Relaxed structures from a DFT study of CHCHCHCHCO adsorbed on Rh(111)

They can include metastable forms and reference structures, such as a clean host or a free molecule. Learned potentials proposed many of the starting structures, and made any amorphous part.

A slab (C5H4ORh64), relaxed in rev-vdW-DF2 with the first 32 atoms held:
74
Lattice="10.7803 0 0 -5.3901 9.336 0 0 0 22.5" pbc="T T F"
Rh 0 1.556 6
Rh 2.695 1.556 6
Rh 5.39 1.556 6
Rh 8.085 1.556 6
Rh -1.347 3.89 6
Rh 1.347 3.89 6
Rh 4.043 3.89 6
Rh 6.738 3.89 6
Rh -2.695 6.224 6
Rh 0 6.224 6
Rh 2.695 6.224 6
Rh 5.39 6.224 6
Rh -4.043 8.558 6
Rh -1.348 8.558 6
Rh 1.348 8.558 6
Rh 4.043 8.558 6
Rh 1.347 0.778 8.2
Rh 4.043 0.778 8.2
Rh 6.738 0.778 8.2
Rh 9.433 0.778 8.2
Rh 0 3.112 8.2
Rh 2.695 3.112 8.2
Rh 5.39 3.112 8.2
Rh 8.085 3.112 8.2
Rh -1.347 5.446 8.2
Rh 1.347 5.446 8.2
Rh 4.043 5.446 8.2
Rh 6.738 5.446 8.2
Rh -2.695 7.78 8.2
Rh 0 7.78 8.2
Rh 2.695 7.78 8.2
Rh 5.39 7.78 8.2
Rh 2.686 0.001 10.357
Rh 5.396 0.008 10.359
Rh 1.346 2.341 10.358
Rh 6.73 2.339 10.358
Rh 9.424 2.338 10.358
Rh 4.04 2.359 10.384
Rh 0.002 4.671 10.364
Rh 2.71 4.673 10.377
Rh 5.382 4.674 10.378
Rh 8.068 4.671 10.364
Rh -1.352 7.001 10.362
Rh 1.365 6.997 10.374
Rh 4.04 6.995 10.368
Rh 6.715 6.993 10.387
Rh 2.703 9.331 10.386
Rh 5.377 9.328 10.377
Rh 2.678 1.535 12.522
Rh 5.383 1.534 12.516
Rh 0 1.573 12.518
Rh 8.067 1.591 12.525
Rh -1.346 3.896 12.525
Rh 1.308 3.879 12.523
Rh -2.67 6.25 12.522
Rh -0.013 6.233 12.525
Rh -4.024 8.575 12.529
Rh -1.348 8.562 12.523
Rh 1.319 8.573 12.523
Rh 6.76 3.909 12.603
Rh 2.651 6.22 12.614
Rh 4.054 8.609 12.573
Rh 3.995 3.822 12.68
Rh 5.415 6.229 12.784
C 6.017 4.88 14.223
C 4.055 6.816 14.219
C 4.93 4.004 14.645
O 4.052 8.038 14.6
C 3.561 4.41 14.749
C 3.144 5.803 14.69
H 6.774 5.187 14.963
H 5.2 3.063 15.14
H 2.871 3.719 15.241
H 2.325 6.121 15.344

A slab (C5H4ORh64), relaxed in rev-vdW-DF2 with the first 32 atoms held:
74
Lattice="10.7803 0 0 -5.3901 9.336 0 0 0 22.5" pbc="T T F"
Rh 0 1.556 6
Rh 2.695 1.556 6
Rh 5.39 1.556 6
Rh 8.085 1.556 6
Rh -1.347 3.89 6
Rh 1.347 3.89 6
Rh 4.043 3.89 6
Rh 6.738 3.89 6
Rh -2.695 6.224 6
Rh 0 6.224 6
Rh 2.695 6.224 6
Rh 5.39 6.224 6
Rh -4.043 8.558 6
Rh -1.348 8.558 6
Rh 1.348 8.558 6
Rh 4.043 8.558 6
Rh 1.347 0.778 8.2
Rh 4.043 0.778 8.2
Rh 6.738 0.778 8.2
Rh 9.433 0.778 8.2
Rh 0 3.112 8.2
Rh 2.695 3.112 8.2
Rh 5.39 3.112 8.2
Rh 8.085 3.112 8.2
Rh -1.347 5.446 8.2
Rh 1.347 5.446 8.2
Rh 4.043 5.446 8.2
Rh 6.738 5.446 8.2
Rh -2.695 7.78 8.2
Rh 0 7.78 8.2
Rh 2.695 7.78 8.2
Rh 5.39 7.78 8.2
Rh 2.695 0.004 10.361
Rh 8.074 0.002 10.383
Rh 10.768 0.003 10.363
Rh -1.342 2.334 10.357
Rh 1.333 2.341 10.368
Rh 4.033 2.337 10.368
Rh 6.742 2.335 10.365
Rh -2.683 4.667 10.385
Rh -0.005 4.665 10.373
Rh 2.676 4.675 10.364
Rh 5.382 4.672 10.362
Rh -4.044 7.003 10.374
Rh -1.34 6.995 10.382
Rh 1.342 6.997 10.364
Rh 4.034 7.008 10.356
Rh 0.011 9.325 10.391
Rh 2.684 1.565 12.531
Rh 5.364 1.582 12.524
Rh 8.054 1.57 12.537
Rh 4.024 3.899 12.532
Rh 6.694 3.908 12.526
Rh -2.727 6.24 12.532
Rh 5.368 6.231 12.531
Rh -4.055 8.572 12.535
Rh -1.383 8.58 12.527
Rh 4.061 8.558 12.511
Rh 0.021 1.535 12.637
Rh -1.404 3.893 12.643
Rh 1.332 3.901 12.576
Rh -0.034 6.247 12.6
Rh 2.711 6.219 12.64
Rh 1.35 8.611 12.593
C -0.98 2.377 14.148
C 1.512 6.723 14.192
C 0.647 4.326 14.537
O 1.559 7.95 14.583
H 9.003 1.803 14.669
C -0.671 3.66 14.68
C 0.516 5.794 14.654
H 1.505 3.843 15.041
H -0.243 6.198 15.343
H -1.367 4.098 15.414

A slab (C5H4ORh64), relaxed in rev-vdW-DF2 with the first 32 atoms held:
74
Lattice="10.7803 0 0 -5.3901 9.336 0 0 0 22.5" pbc="T T F"
Rh 0 1.556 6
Rh 2.695 1.556 6
Rh 5.39 1.556 6
Rh 8.085 1.556 6
Rh -1.347 3.89 6
Rh 1.347 3.89 6
Rh 4.043 3.89 6
Rh 6.738 3.89 6
Rh -2.695 6.224 6
Rh 0 6.224 6
Rh 2.695 6.224 6
Rh 5.39 6.224 6
Rh -4.043 8.558 6
Rh -1.348 8.558 6
Rh 1.348 8.558 6
Rh 4.043 8.558 6
Rh 1.347 0.778 8.2
Rh 4.043 0.778 8.2
Rh 6.738 0.778 8.2
Rh 9.433 0.778 8.2
Rh 0 3.112 8.2
Rh 2.695 3.112 8.2
Rh 5.39 3.112 8.2
Rh 8.085 3.112 8.2
Rh -1.347 5.446 8.2
Rh 1.347 5.446 8.2
Rh 4.043 5.446 8.2
Rh 6.738 5.446 8.2
Rh -2.695 7.78 8.2
Rh 0 7.78 8.2
Rh 2.695 7.78 8.2
Rh 5.39 7.78 8.2
Rh -0.009 0.026 10.378
Rh 2.686 0.009 10.363
Rh 5.387 -0.001 10.358
Rh 8.079 0.02 10.386
Rh -1.345 2.344 10.373
Rh 4.033 2.338 10.359
Rh 6.747 2.336 10.375
Rh 1.33 2.351 10.375
Rh -2.68 4.66 10.382
Rh -0.005 4.667 10.38
Rh 2.67 4.661 10.383
Rh 5.389 4.67 10.359
Rh -4.044 7.006 10.362
Rh -1.346 6.993 10.366
Rh 1.344 7 10.358
Rh 4.028 7.011 10.357
Rh 2.72 1.541 12.524
Rh 5.367 1.556 12.517
Rh 4.061 3.901 12.523
Rh 6.699 3.915 12.529
Rh -2.746 6.246 12.521
Rh 2.708 6.243 12.513
Rh 5.375 6.237 12.522
Rh 1.319 8.538 12.521
Rh 4.037 8.543 12.518
Rh -4.052 8.558 12.525
Rh -1.36 8.568 12.523
Rh 0.027 1.537 12.619
Rh 8.026 1.553 12.572
Rh -0.039 6.242 12.6
Rh 1.427 3.892 12.686
Rh -1.375 3.925 12.771
C -1.216 2.465 14.216
C -0.518 5.122 14.22
O 8.5 1.866 14.6
C 0.784 4.62 14.645
C 0.114 2.176 14.69
C 1.115 3.232 14.752
H -1.165 5.62 14.959
H 1.461 5.326 15.143
H 2.055 2.978 15.25
H 0.243 1.309 15.348

A slab (C5H4ORh64), relaxed in rev-vdW-DF2 with the first 32 atoms held:
74
Lattice="10.7803 0 0 -5.3901 9.336 0 0 0 22.5" pbc="T T F"
Rh 0 1.556 6
Rh 2.695 1.556 6
Rh 5.39 1.556 6
Rh 8.085 1.556 6
Rh -1.347 3.89 6
Rh 1.347 3.89 6
Rh 4.043 3.89 6
Rh 6.738 3.89 6
Rh -2.695 6.224 6
Rh 0 6.224 6
Rh 2.695 6.224 6
Rh 5.39 6.224 6
Rh -4.043 8.558 6
Rh -1.348 8.558 6
Rh 1.348 8.558 6
Rh 4.043 8.558 6
Rh 1.347 0.778 8.2
Rh 4.043 0.778 8.2
Rh 6.738 0.778 8.2
Rh 9.433 0.778 8.2
Rh 0 3.112 8.2
Rh 2.695 3.112 8.2
Rh 5.39 3.112 8.2
Rh 8.085 3.112 8.2
Rh -1.347 5.446 8.2
Rh 1.347 5.446 8.2
Rh 4.043 5.446 8.2
Rh 6.738 5.446 8.2
Rh -2.695 7.78 8.2
Rh 0 7.78 8.2
Rh 2.695 7.78 8.2
Rh 5.39 7.78 8.2
Rh 8.071 0.001 10.339
Rh 5.377 4.672 10.34
Rh 5.381 0.002 10.358
Rh 1.344 2.34 10.363
Rh 6.728 2.348 10.367
Rh 9.427 2.332 10.359
Rh 4.029 2.351 10.379
Rh 0 4.671 10.364
Rh 2.701 4.69 10.4
Rh 8.069 4.67 10.368
Rh -1.353 7.005 10.36
Rh 1.365 6.991 10.382
Rh 4.043 6.998 10.363
Rh 6.73 7.001 10.375
Rh -2.731 9.328 10.412
Rh 5.375 9.327 10.373
Rh 5.386 1.528 12.518
Rh 8.084 1.547 12.517
Rh -0.016 1.582 12.524
Rh 2.688 1.568 12.527
Rh -1.355 3.892 12.521
Rh 1.308 3.882 12.53
Rh -2.648 6.231 12.522
Rh -0.01 6.226 12.534
Rh -1.346 8.562 12.529
Rh 1.313 8.576 12.514
Rh 4.026 8.572 12.542
Rh 4.016 3.863 12.63
Rh 6.758 3.864 12.568
Rh 5.453 6.232 12.635
Rh 2.648 6.253 12.722
Rh -4.019 8.586 12.65
C 5.329 4.756 14.027
C 4.898 7.475 14.137
H 6.214 4.285 14.552
C 3.566 7.11 14.645
O 5.791 8.232 14.647
C 4.051 4.609 14.667
C 3.133 5.745 14.77
H 3.008 7.876 15.194
H 3.885 3.786 15.373
H 2.225 5.576 15.356

A slab (C5H4ORh64), relaxed in rev-vdW-DF2 with the first 32 atoms held:
74
Lattice="10.7803 0 0 -5.3901 9.336 0 0 0 22.5" pbc="T T F"
Rh 0 1.556 6
Rh 2.695 1.556 6
Rh 5.39 1.556 6
Rh 8.085 1.556 6
Rh -1.347 3.89 6
Rh 1.347 3.89 6
Rh 4.043 3.89 6
Rh 6.738 3.89 6
Rh -2.695 6.224 6
Rh 0 6.224 6
Rh 2.695 6.224 6
Rh 5.39 6.224 6
Rh -4.043 8.558 6
Rh -1.348 8.558 6
Rh 1.348 8.558 6
Rh 4.043 8.558 6
Rh 1.347 0.778 8.2
Rh 4.043 0.778 8.2
Rh 6.738 0.778 8.2
Rh 9.433 0.778 8.2
Rh 0 3.112 8.2
Rh 2.695 3.112 8.2
Rh 5.39 3.112 8.2
Rh 8.085 3.112 8.2
Rh -1.347 5.446 8.2
Rh 1.347 5.446 8.2
Rh 4.043 5.446 8.2
Rh 6.738 5.446 8.2
Rh -2.695 7.78 8.2
Rh 0 7.78 8.2
Rh 2.695 7.78 8.2
Rh 5.39 7.78 8.2
Rh 2.688 0.005 10.366
Rh 8.081 0.005 10.371
Rh 10.772 0.004 10.369
Rh -1.34 2.336 10.361
Rh 1.331 2.343 10.37
Rh 4.027 2.345 10.368
Rh 6.74 2.338 10.364
Rh -2.681 4.669 10.386
Rh -0.005 4.673 10.378
Rh 2.681 4.681 10.367
Rh 5.383 4.675 10.363
Rh -4.043 7.006 10.376
Rh -1.343 6.997 10.377
Rh 1.342 6.997 10.378
Rh 4.037 7.009 10.358
Rh -0.005 9.334 10.362
Rh 2.689 1.56 12.532
Rh 5.37 1.567 12.522
Rh 8.049 1.555 12.54
Rh 4.036 3.898 12.531
Rh 6.699 3.906 12.525
Rh -2.715 6.243 12.531
Rh 5.379 6.233 12.528
Rh -4.056 8.577 12.541
Rh -1.361 8.574 12.528
Rh 1.328 8.598 12.527
Rh 4.04 8.56 12.518
Rh 0.014 1.542 12.649
Rh -1.403 3.899 12.641
Rh 1.343 3.901 12.556
Rh 0 6.259 12.627
Rh 2.711 6.243 12.661
C -0.962 2.426 14.161
C 0.697 4.335 14.519
C 2.017 6.481 14.538
C 0.691 5.813 14.592
H 9.027 1.863 14.699
C -0.64 3.719 14.666
H 1.536 3.804 15.009
H -0.026 6.285 15.288
H -1.323 4.182 15.396
O 2.569 7.15 15.379
